Relaxed structures from a DFT study of Zn on Ir's site at the 1/2⟨110⟩ edge dislocation in Ir (Fm-3m)

They can include metastable forms and reference structures, such as a clean host or a free molecule. Learned potentials proposed many of the starting structures, and made any amorphous part.

The defect in the dipole's cell (Ir743Zn), relaxed in PBEsol with the first 504 atoms held:
744
Lattice="42.242 0 0 0.0701 26.5451 2.3458 0 0 9.383" pbc="T T T"
Ir 19.674 1.133 0.743
Ir 2.668 1.22 0.73
Ir 16.853 1.278 0.72
Ir 5.489 1.352 0.706
Ir 8.315 1.439 0.677
Ir 11.181 1.449 0.669
Ir 14.026 1.4 0.69
Ir 28.224 7.383 0.734
Ir 30.926 7.353 0.733
Ir 33.63 7.372 0.733
Ir 36.332 7.435 0.734
Ir 25.526 7.457 0.736
Ir 39.026 7.532 0.736
Ir 22.84 7.565 0.741
Ir 41.702 7.654 0.747
Ir 33.708 0.748 0.805
Ir 36.507 0.834 0.788
Ir 39.303 0.955 0.769
Ir 42.103 1.085 0.75
Ir 20.177 7.7 0.76
Ir 2.107 7.796 0.775
Ir 17.555 7.863 0.803
Ir 4.707 7.96 0.83
Ir 7.276 8.044 0.896
Ir 9.841 8.022 0.949
Ir 12.414 8.031 0.931
Ir 14.977 8.009 0.867
Ir 6.8 3.602 1.431
Ir 9.733 3.622 1.377
Ir 12.665 3.618 1.392
Ir 26.747 3.003 1.547
Ir 23.969 3.109 1.533
Ir 37.836 3.08 1.538
Ir 21.181 3.238 1.515
Ir 40.616 3.198 1.523
Ir 1.162 3.329 1.503
Ir 18.383 3.382 1.49
Ir 3.962 3.468 1.474
Ir 15.565 3.534 1.456
Ir 34.949 9.616 1.505
Ir 37.622 9.698 1.511
Ir 40.283 9.813 1.522
Ir 0.686 9.95 1.541
Ir 40.096 16.521 1.542
Ir 29.52 2.937 1.554
Ir 32.292 2.931 1.555
Ir 35.063 2.984 1.55
Ir 18.97 10.005 1.554
Ir 3.313 10.1 1.57
Ir 5.931 10.223 1.606
Ir 13.737 10.248 1.623
Ir 16.351 10.158 1.589
Ir 8.541 10.271 1.633
Ir 11.137 10.272 1.638
Ir 0.492 16.664 1.564
Ir 3.149 16.787 1.577
Ir 5.818 16.881 1.584
Ir 8.494 16.936 1.588
Ir 11.169 16.945 1.59
Ir 13.844 16.908 1.586
Ir 8.284 5.759 2.011
Ir 11.192 5.761 1.983
Ir 14.15 5.728 2.069
Ir 17.116 5.632 2.23
Ir 5.264 5.703 2.182
Ir 30.916 5.138 2.314
Ir 25.435 5.249 2.306
Ir 28.178 5.171 2.312
Ir 33.652 5.159 2.313
Ir 36.393 5.227 2.308
Ir 39.138 5.327 2.3
Ir 22.684 5.359 2.296
Ir 41.892 5.447 2.288
Ir 19.923 5.49 2.277
Ir 2.424 5.579 2.26
Ir 36.253 11.873 2.282
Ir 38.904 11.98 2.296
Ir 41.544 12.115 2.315
Ir 1.937 12.261 2.339
Ir 38.68 18.671 2.3
Ir 41.312 18.822 2.337
Ir 40.864 25.39 2.347
Ir 1.424 25.523 2.329
Ir 4.221 25.648 2.309
Ir 18.241 25.573 2.321
Ir 7.017 25.749 2.291
Ir 15.44 25.696 2.301
Ir 9.823 25.798 2.282
Ir 12.638 25.779 2.285
Ir 17.726 12.317 2.352
Ir 4.569 12.395 2.368
Ir 15.094 12.433 2.383
Ir 7.204 12.476 2.398
Ir 9.835 12.503 2.415
Ir 12.462 12.49 2.409
Ir 1.739 18.95 2.353
Ir 4.428 19.056 2.357
Ir 7.128 19.131 2.358
Ir 15.235 19.091 2.356
Ir 9.832 19.166 2.358
Ir 12.534 19.152 2.358
Ir 38.052 25.254 2.368
Ir 6.901 1.404 3.036
Ir 12.611 1.437 3.022
Ir 9.741 1.451 3.015
Ir 35.109 0.785 3.143
Ir 37.904 0.892 3.124
Ir 40.702 1.019 3.105
Ir 21.08 1.062 3.099
Ir 1.263 1.153 3.086
Ir 18.266 1.205 3.077
Ir 4.078 1.289 3.065
Ir 15.44 1.345 3.052
Ir 26.874 7.415 3.08
Ir 29.575 7.362 3.079
Ir 32.278 7.357 3.079
Ir 34.981 7.399 3.079
Ir 24.181 7.507 3.083
Ir 37.68 7.48 3.08
Ir 21.505 7.63 3.094
Ir 40.367 7.59 3.086
Ir 0.788 7.722 3.104
Ir 18.86 7.777 3.123
Ir 3.413 7.877 3.145
Ir 37.529 14.145 3.074
Ir 40.161 14.284 3.102
Ir 0.554 14.429 3.126
Ir 3.196 14.561 3.144
Ir 16.465 14.604 3.149
Ir 0.226 21.094 3.146
Ir 2.979 21.211 3.135
Ir 5.723 21.307 3.128
Ir 13.938 21.339 3.125
Ir 8.463 21.368 3.123
Ir 11.2 21.38 3.123
Ir 16.264 7.949 3.179
Ir 5.994 8.019 3.209
Ir 13.695 8.034 3.247
Ir 5.849 14.661 3.157
Ir 8.505 14.715 3.168
Ir 11.159 14.723 3.171
Ir 13.813 14.687 3.163
Ir 39.701 20.963 3.17
Ir 8.557 8.041 3.273
Ir 11.129 8.018 3.297
Ir 8.262 3.624 3.741
Ir 11.193 3.619 3.722
Ir 19.783 3.308 3.849
Ir 2.56 3.398 3.836
Ir 5.374 3.54 3.803
Ir 16.979 3.456 3.82
Ir 14.134 3.597 3.773
Ir 33.611 9.59 3.849
Ir 30.906 2.926 3.9
Ir 28.134 2.964 3.897
Ir 33.677 2.951 3.899
Ir 36.449 3.028 3.89
Ir 25.36 3.052 3.886
Ir 39.225 3.137 3.877
Ir 22.576 3.172 3.871
Ir 42.009 3.262 3.859
Ir 36.286 9.652 3.853
Ir 38.954 9.752 3.861
Ir 20.285 9.927 3.886
Ir 41.608 9.879 3.876
Ir 2.001 10.024 3.9
Ir 17.659 10.085 3.916
Ir 4.623 10.17 3.934
Ir 38.783 16.446 3.872
Ir 41.413 16.594 3.9
Ir 1.818 16.728 3.917
Ir 4.482 16.838 3.927
Ir 7.156 16.914 3.933
Ir 9.832 16.946 3.935
Ir 12.507 16.933 3.934
Ir 15.18 16.873 3.929
Ir 40.962 23.214 3.93
Ir 1.507 23.342 3.911
Ir 4.286 23.459 3.897
Ir 7.058 23.548 3.886
Ir 15.374 23.501 3.892
Ir 9.83 23.593 3.882
Ir 12.601 23.575 3.884
Ir 15.043 10.213 3.953
Ir 7.238 10.257 3.968
Ir 9.84 10.274 3.984
Ir 12.435 10.265 3.979
Ir 38.165 23.075 3.957
Ir 9.744 5.763 4.33
Ir 6.777 5.737 4.43
Ir 12.648 5.752 4.35
Ir 15.676 5.691 4.517
Ir 24.061 5.301 4.647
Ir 37.765 5.274 4.65
Ir 21.305 5.423 4.634
Ir 40.514 5.385 4.641
Ir 1.031 5.513 4.623
Ir 3.833 5.646 4.58
Ir 18.526 5.561 4.604
Ir 37.58 11.921 4.634
Ir 5.619 25.703 4.646
Ir 14.04 25.745 4.637
Ir 8.418 25.781 4.63
Ir 11.232 25.798 4.628
Ir 29.547 5.148 4.66
Ir 32.284 5.142 4.66
Ir 26.807 5.205 4.655
Ir 35.022 5.188 4.657
Ir 40.225 12.045 4.651
Ir 0.62 12.187 4.672
Ir 3.253 12.332 4.699
Ir 5.886 12.443 4.729
Ir 16.41 12.382 4.713
Ir 13.778 12.468 4.744
Ir 39.99 18.75 4.668
Ir 0.401 18.888 4.692
Ir 3.081 19.006 4.701
Ir 5.777 19.098 4.703
Ir 13.885 19.127 4.703
Ir 8.48 19.154 4.704
Ir 11.183 19.165 4.704
Ir 36.641 25.188 4.726
Ir 39.46 25.323 4.703
Ir 42.266 25.457 4.684
Ir 2.823 25.587 4.665
Ir 16.84 25.638 4.656
Ir 8.52 12.495 4.755
Ir 11.148 12.501 4.761
Ir 19.675 1.132 5.434
Ir 42.103 1.085 5.442
Ir 2.668 1.22 5.422
Ir 16.853 1.279 5.411
Ir 5.489 1.353 5.398
Ir 8.315 1.439 5.369
Ir 11.181 1.449 5.36
Ir 14.027 1.4 5.381
Ir 28.224 7.383 5.425
Ir 30.926 7.353 5.424
Ir 33.63 7.372 5.425
Ir 36.332 7.435 5.425
Ir 25.526 7.457 5.427
Ir 39.026 7.532 5.428
Ir 22.84 7.565 5.433
Ir 41.702 7.653 5.439
Ir 38.845 14.211 5.434
Ir 33.708 0.748 5.496
Ir 36.507 0.834 5.479
Ir 39.303 0.955 5.46
Ir 20.177 7.7 5.451
Ir 2.107 7.796 5.467
Ir 17.555 7.863 5.494
Ir 4.706 7.96 5.521
Ir 41.478 14.357 5.46
Ir 1.874 14.498 5.481
Ir 4.521 14.617 5.497
Ir 7.177 14.694 5.509
Ir 9.832 14.725 5.517
Ir 12.485 14.711 5.514
Ir 15.139 14.652 5.502
Ir 38.296 20.897 5.538
Ir 41.089 21.03 5.501
Ir 1.604 21.155 5.486
Ir 4.352 21.263 5.477
Ir 7.094 21.343 5.471
Ir 15.309 21.3 5.474
Ir 9.832 21.38 5.468
Ir 12.568 21.366 5.469
Ir 7.276 8.044 5.588
Ir 9.841 8.022 5.641
Ir 12.414 8.031 5.622
Ir 14.977 8.009 5.559
Ir 15.564 3.534 6.148
Ir 6.8 3.602 6.122
Ir 9.733 3.622 6.068
Ir 12.665 3.618 6.084
Ir 29.52 2.937 6.245
Ir 32.292 2.931 6.246
Ir 26.747 3.003 6.238
Ir 35.063 2.984 6.241
Ir 23.969 3.109 6.225
Ir 37.836 3.08 6.229
Ir 21.181 3.238 6.207
Ir 40.616 3.198 6.214
Ir 1.162 3.329 6.194
Ir 18.384 3.381 6.181
Ir 3.962 3.468 6.166
Ir 34.949 9.616 6.197
Ir 37.622 9.698 6.203
Ir 40.283 9.813 6.213
Ir 0.686 9.95 6.232
Ir 18.97 10.005 6.245
Ir 40.096 16.521 6.234
Ir 2.897 23.403 6.249
Ir 16.763 23.449 6.244
Ir 5.673 23.508 6.236
Ir 13.988 23.544 6.232
Ir 8.444 23.577 6.229
Ir 11.215 23.592 6.228
Ir 3.313 10.1 6.262
Ir 5.931 10.223 6.298
Ir 13.737 10.248 6.314
Ir 16.351 10.158 6.28
Ir 8.541 10.271 6.324
Ir 11.137 10.272 6.33
Ir 0.492 16.664 6.256
Ir 3.149 16.787 6.269
Ir 5.818 16.881 6.276
Ir 8.494 16.936 6.28
Ir 11.169 16.945 6.281
Ir 13.844 16.908 6.277
Ir 39.565 23.145 6.288
Ir 0.115 23.28 6.266
Ir 8.284 5.759 6.702
Ir 11.192 5.761 6.675
Ir 14.15 5.728 6.76
Ir 17.116 5.632 6.922
Ir 5.264 5.703 6.873
Ir 30.916 5.138 7.006
Ir 25.435 5.249 6.998
Ir 28.178 5.17 7.004
Ir 33.652 5.159 7.005
Ir 36.393 5.227 7
Ir 39.138 5.327 6.992
Ir 22.684 5.359 6.987
Ir 41.892 5.447 6.98
Ir 19.923 5.49 6.968
Ir 2.424 5.579 6.952
Ir 36.253 11.873 6.973
Ir 38.904 11.98 6.988
Ir 41.544 12.115 7.006
Ir 1.936 12.261 7.031
Ir 17.726 12.317 7.043
Ir 38.68 18.671 6.992
Ir 41.312 18.822 7.029
Ir 1.739 18.95 7.044
Ir 4.428 19.056 7.048
Ir 7.128 19.131 7.049
Ir 15.235 19.091 7.048
Ir 9.832 19.166 7.05
Ir 12.534 19.152 7.049
Ir 40.864 25.39 7.039
Ir 1.424 25.523 7.02
Ir 4.221 25.648 7.001
Ir 18.241 25.573 7.013
Ir 7.017 25.749 6.983
Ir 15.441 25.696 6.992
Ir 9.823 25.798 6.973
Ir 12.638 25.779 6.977
Ir 4.569 12.395 7.059
Ir 15.094 12.433 7.075
Ir 7.204 12.476 7.089
Ir 9.835 12.503 7.106
Ir 12.462 12.49 7.101
Ir 38.052 25.254 7.06
Ir 15.44 1.345 7.743
Ir 6.901 1.405 7.728
Ir 12.611 1.437 7.714
Ir 9.741 1.451 7.706
Ir 35.109 0.785 7.834
Ir 37.904 0.892 7.816
Ir 40.702 1.019 7.797
Ir 21.08 1.062 7.791
Ir 1.264 1.153 7.778
Ir 18.266 1.205 7.769
Ir 4.078 1.289 7.756
Ir 26.874 7.415 7.772
Ir 29.575 7.362 7.77
Ir 32.278 7.357 7.77
Ir 34.981 7.399 7.771
Ir 24.181 7.507 7.775
Ir 37.68 7.48 7.772
Ir 21.505 7.63 7.786
Ir 40.367 7.59 7.777
Ir 0.788 7.722 7.796
Ir 18.86 7.777 7.815
Ir 3.413 7.877 7.837
Ir 37.529 14.145 7.766
Ir 40.161 14.284 7.794
Ir 0.554 14.429 7.817
Ir 3.196 14.561 7.835
Ir 16.465 14.604 7.841
Ir 5.849 14.661 7.849
Ir 0.226 21.094 7.838
Ir 2.979 21.211 7.827
Ir 5.723 21.307 7.819
Ir 13.938 21.339 7.817
Ir 8.463 21.368 7.815
Ir 11.2 21.38 7.814
Ir 16.264 7.949 7.87
Ir 5.994 8.019 7.9
Ir 13.695 8.034 7.938
Ir 8.505 14.715 7.86
Ir 11.159 14.723 7.863
Ir 13.813 14.687 7.855
Ir 39.701 20.963 7.862
Ir 8.558 8.041 7.964
Ir 11.129 8.018 7.988
Ir 8.262 3.625 8.433
Ir 11.194 3.619 8.413
Ir 19.783 3.308 8.541
Ir 2.56 3.398 8.527
Ir 5.374 3.54 8.494
Ir 16.979 3.456 8.511
Ir 14.134 3.597 8.465
Ir 33.611 9.59 8.54
Ir 36.286 9.652 8.545
Ir 30.906 2.926 8.592
Ir 28.134 2.964 8.589
Ir 33.677 2.951 8.591
Ir 36.449 3.028 8.582
Ir 25.359 3.052 8.578
Ir 39.225 3.137 8.568
Ir 22.576 3.172 8.562
Ir 42.009 3.262 8.551
Ir 38.954 9.752 8.553
Ir 20.285 9.927 8.577
Ir 41.608 9.879 8.567
Ir 2.001 10.024 8.591
Ir 17.659 10.085 8.608
Ir 4.623 10.17 8.625
Ir 15.043 10.213 8.644
Ir 38.783 16.446 8.564
Ir 41.413 16.594 8.592
Ir 1.818 16.728 8.609
Ir 4.482 16.838 8.619
Ir 7.156 16.914 8.624
Ir 9.832 16.946 8.627
Ir 12.507 16.933 8.625
Ir 15.18 16.873 8.62
Ir 38.165 23.075 8.649
Ir 40.962 23.214 8.622
Ir 1.507 23.342 8.603
Ir 4.286 23.459 8.588
Ir 7.058 23.548 8.577
Ir 15.374 23.501 8.583
Ir 9.83 23.593 8.574
Ir 12.601 23.575 8.575
Ir 7.238 10.257 8.659
Ir 9.84 10.274 8.675
Ir 12.435 10.265 8.671
Ir 9.744 5.764 9.022
Ir 12.648 5.752 9.041
Ir 6.776 5.737 9.122
Ir 15.676 5.691 9.209
Ir 26.807 5.205 9.347
Ir 35.022 5.188 9.348
Ir 24.061 5.301 9.339
Ir 37.765 5.274 9.342
Ir 21.305 5.423 9.326
Ir 40.515 5.385 9.332
Ir 1.031 5.513 9.315
Ir 3.833 5.646 9.271
Ir 18.526 5.561 9.295
Ir 37.58 11.921 9.326
Ir 40.225 12.045 9.342
Ir 16.84 25.638 9.348
Ir 5.619 25.703 9.337
Ir 14.04 25.745 9.329
Ir 8.418 25.781 9.322
Ir 11.232 25.798 9.319
Ir 29.547 5.148 9.351
Ir 32.284 5.142 9.352
Ir 0.62 12.187 9.363
Ir 3.253 12.332 9.39
Ir 5.886 12.443 9.421
Ir 16.41 12.382 9.404
Ir 8.52 12.495 9.446
Ir 13.777 12.468 9.436
Ir 39.99 18.75 9.36
Ir 0.401 18.888 9.384
Ir 3.081 19.006 9.393
Ir 5.777 19.098 9.395
Ir 13.885 19.127 9.395
Ir 8.48 19.154 9.395
Ir 11.183 19.165 9.395
Ir 36.641 25.188 9.417
Ir 39.46 25.323 9.395
Ir 42.266 25.457 9.375
Ir 2.823 25.587 9.356
Ir 11.148 12.501 9.452
Ir 38.845 14.211 10.126
Ir 41.478 14.357 10.152
Ir 1.874 14.498 10.172
Ir 4.521 14.617 10.188
Ir 7.177 14.694 10.201
Ir 9.832 14.725 10.209
Ir 12.485 14.711 10.206
Ir 15.139 14.652 10.194
Ir 38.296 20.897 10.23
Ir 41.089 21.03 10.192
Ir 1.604 21.155 10.178
Ir 4.352 21.263 10.168
Ir 7.094 21.343 10.162
Ir 15.309 21.3 10.166
Ir 9.832 21.38 10.16
Ir 12.568 21.366 10.161
Ir 2.897 23.403 10.941
Ir 16.763 23.449 10.936
Ir 5.673 23.508 10.928
Ir 13.988 23.544 10.924
Ir 8.444 23.577 10.92
Ir 11.215 23.592 10.92
Ir 39.565 23.145 10.979
Ir 0.115 23.28 10.957
Ir 30.897 0.72 0.81
Ir 28.087 0.762 0.803
Ir 25.285 0.859 0.785
Ir 22.486 0.989 0.764
Ir 29.638 16.269 1.446
Ir 32.241 16.253 1.448
Ir 26.925 9.633 1.506
Ir 29.598 9.581 1.501
Ir 32.273 9.577 1.501
Ir 24.257 9.726 1.515
Ir 21.603 9.853 1.529
Ir 27.043 16.287 1.483
Ir 34.851 16.274 1.471
Ir 24.438 16.407 1.511
Ir 37.47 16.373 1.507
Ir 21.814 16.567 1.547
Ir 19.173 16.71 1.569
Ir 16.515 16.828 1.579
Ir 28.359 18.503 2.146
Ir 30.939 18.513 2.122
Ir 33.522 18.475 2.168
Ir 36.09 18.517 2.236
Ir 28.289 11.821 2.269
Ir 30.942 11.797 2.263
Ir 33.596 11.812 2.269
Ir 25.634 11.892 2.284
Ir 22.989 12.015 2.301
Ir 20.355 12.164 2.324
Ir 25.796 18.514 2.292
Ir 23.233 18.713 2.316
Ir 20.596 18.866 2.347
Ir 21.051 25.433 2.342
Ir 17.926 18.994 2.354
Ir 29.527 25.078 2.417
Ir 32.401 25.074 2.42
Ir 35.23 25.132 2.394
Ir 26.694 25.152 2.393
Ir 23.876 25.278 2.36
Ir 29.632 14.029 3.022
Ir 32.259 14.022 3.021
Ir 34.892 14.054 3.042
Ir 26.686 0.804 3.14
Ir 23.886 0.922 3.12
Ir 27.002 14.065 3.051
Ir 24.37 14.174 3.08
Ir 21.741 14.328 3.11
Ir 19.108 14.479 3.132
Ir 19.436 21.14 3.145
Ir 16.684 21.254 3.133
Ir 29.491 0.734 3.154
Ir 32.306 0.727 3.154
Ir 36.879 20.834 3.23
Ir 25.034 20.858 3.232
Ir 22.204 21.003 3.169
Ir 28.015 20.782 3.392
Ir 30.962 20.762 3.446
Ir 33.87 20.767 3.403
Ir 28.261 9.601 3.849
Ir 30.935 9.574 3.846
Ir 25.741 16.329 3.849
Ir 28.352 16.267 3.808
Ir 30.948 16.251 3.792
Ir 33.547 16.254 3.803
Ir 36.162 16.313 3.834
Ir 25.59 9.674 3.856
Ir 22.928 9.787 3.866
Ir 23.123 16.482 3.88
Ir 20.495 16.64 3.906
Ir 17.845 16.772 3.921
Ir 20.946 23.257 3.927
Ir 18.155 23.39 3.907
Ir 29.492 22.903 4.046
Ir 35.337 22.936 3.994
Ir 26.575 22.959 3.993
Ir 23.744 23.109 3.956
Ir 32.421 22.9 4.056
Ir 29.664 18.503 4.469
Ir 32.243 18.497 4.477
Ir 34.806 18.48 4.546
Ir 29.617 11.803 4.61
Ir 32.269 11.798 4.611
Ir 34.924 11.837 4.621
Ir 24.31 11.948 4.638
Ir 26.961 11.86 4.618
Ir 27.1 18.495 4.551
Ir 24.53 18.619 4.632
Ir 37.38 18.587 4.616
Ir 21.67 12.086 4.658
Ir 19.04 12.242 4.683
Ir 21.919 18.792 4.679
Ir 19.265 18.933 4.695
Ir 16.582 19.046 4.702
Ir 25.281 25.213 4.723
Ir 22.458 25.36 4.698
Ir 19.645 25.504 4.677
Ir 28.108 25.102 4.756
Ir 30.961 25.072 4.768
Ir 33.819 25.092 4.755
Ir 28.319 14.043 5.381
Ir 30.946 14.022 5.363
Ir 33.575 14.032 5.375
Ir 25.684 14.113 5.414
Ir 36.211 14.092 5.404
Ir 23.054 14.251 5.44
Ir 30.9 0.723 5.502
Ir 28.087 0.763 5.494
Ir 25.288 0.859 5.476
Ir 22.486 0.99 5.455
Ir 20.426 14.407 5.468
Ir 17.788 14.546 5.487
Ir 23.61 20.93 5.54
Ir 20.818 21.074 5.501
Ir 18.059 21.2 5.485
Ir 26.527 20.813 5.663
Ir 35.397 20.793 5.659
Ir 29.508 20.767 5.772
Ir 32.395 20.757 5.792
Ir 29.654 16.251 6.148
Ir 32.247 16.251 6.142
Ir 26.925 9.634 6.197
Ir 29.599 9.583 6.193
Ir 32.272 9.579 6.193
Ir 24.256 9.726 6.206
Ir 21.604 9.855 6.221
Ir 27.049 16.296 6.175
Ir 34.854 16.274 6.162
Ir 24.435 16.406 6.214
Ir 37.471 16.373 6.199
Ir 21.815 16.567 6.244
Ir 19.173 16.71 6.261
Ir 16.515 16.828 6.271
Ir 25.161 23.026 6.319
Ir 36.758 23.005 6.318
Ir 22.348 23.183 6.285
Ir 19.55 23.326 6.262
Ir 28.03 22.915 6.374
Ir 30.957 22.906 6.404
Ir 33.891 22.899 6.374
Ir 28.392 18.488 6.817
Ir 30.95 18.51 6.805
Ir 25.839 18.537 6.935
Ir 33.525 18.478 6.856
Ir 36.091 18.519 6.928
Ir 28.288 11.82 6.96
Ir 30.938 11.806 6.957
Ir 33.595 11.813 6.961
Ir 25.636 11.889 6.976
Ir 22.992 12.024 6.995
Ir 20.355 12.164 7.015
Ir 23.252 18.714 7.006
Ir 20.601 18.866 7.032
Ir 17.929 18.994 7.046
Ir 21.051 25.433 7.034
Ir 29.529 25.083 7.111
Ir 32.398 25.073 7.11
Ir 35.231 25.132 7.086
Ir 26.693 25.151 7.084
Ir 23.871 25.284 7.057
Ir 29.632 14.029 7.717
Ir 32.26 14.024 7.714
Ir 27.001 14.074 7.74
Ir 34.892 14.056 7.733
Ir 29.49 0.734 7.845
Ir 32.307 0.728 7.847
Ir 26.687 0.805 7.832
Ir 23.887 0.921 7.811
Ir 24.368 14.169 7.769
Ir 21.741 14.33 7.802
Ir 19.109 14.48 7.824
Ir 19.44 21.139 7.837
Ir 16.684 21.254 7.824
Ir 25.039 20.848 7.921
Ir 36.881 20.834 7.922
Ir 22.208 21.002 7.863
Ir 28.082 20.787 8.09
Ir 30.934 20.758 8.141
Ir 33.875 20.769 8.093
Ir 28.261 9.602 8.541
Ir 30.936 9.574 8.537
Ir 25.59 9.674 8.547
Ir 25.744 16.317 8.537
Ir 28.342 16.269 8.498
Ir 30.943 16.26 8.485
Ir 33.546 16.254 8.494
Ir 36.16 16.316 8.527
Ir 22.928 9.786 8.557
Ir 23.133 16.493 8.573
Ir 20.497 16.64 8.597
Ir 17.847 16.774 8.613
Ir 23.753 23.106 8.648
Ir 20.949 23.256 8.619
Ir 18.156 23.39 8.599
Ir 26.589 22.942 8.685
Ir 32.41 22.895 8.744
Ir 35.34 22.936 8.685
Ir 29.515 22.921 8.753
Zn 27.103 18.542 9.224
Ir 29.63 18.515 9.17
Ir 32.225 18.495 9.17
Ir 34.792 18.482 9.235
Ir 29.615 11.802 9.303
Ir 32.268 11.8 9.303
Ir 34.924 11.838 9.312
Ir 24.31 11.947 9.331
Ir 26.961 11.857 9.313
Ir 21.67 12.086 9.349
Ir 24.576 18.625 9.335
Ir 37.378 18.589 9.308
Ir 19.04 12.241 9.374
Ir 21.938 18.794 9.369
Ir 19.283 18.934 9.388
Ir 16.586 19.047 9.393
Ir 28.104 25.106 9.444
Ir 33.818 25.09 9.445
Ir 25.285 25.212 9.412
Ir 22.458 25.36 9.39
Ir 19.646 25.503 9.369
Ir 30.967 25.077 9.463
Ir 28.317 14.044 10.071
Ir 30.943 14.024 10.056
Ir 33.573 14.034 10.067
Ir 25.686 14.116 10.101
Ir 36.21 14.092 10.095
Ir 23.056 14.25 10.131
Ir 20.427 14.406 10.159
Ir 17.788 14.546 10.179
Ir 23.616 20.93 10.231
Ir 20.821 21.074 10.192
Ir 18.059 21.199 10.175
Ir 26.482 20.793 10.34
Ir 35.393 20.792 10.351
Ir 29.501 20.768 10.478
Ir 32.405 20.756 10.476
Ir 25.165 23.027 11.01
Ir 36.757 23.004 11.01
Ir 22.346 23.183 10.977
Ir 19.55 23.325 10.954
Ir 28.016 22.91 11.055
Ir 30.967 22.903 11.101
Ir 33.889 22.9 11.062
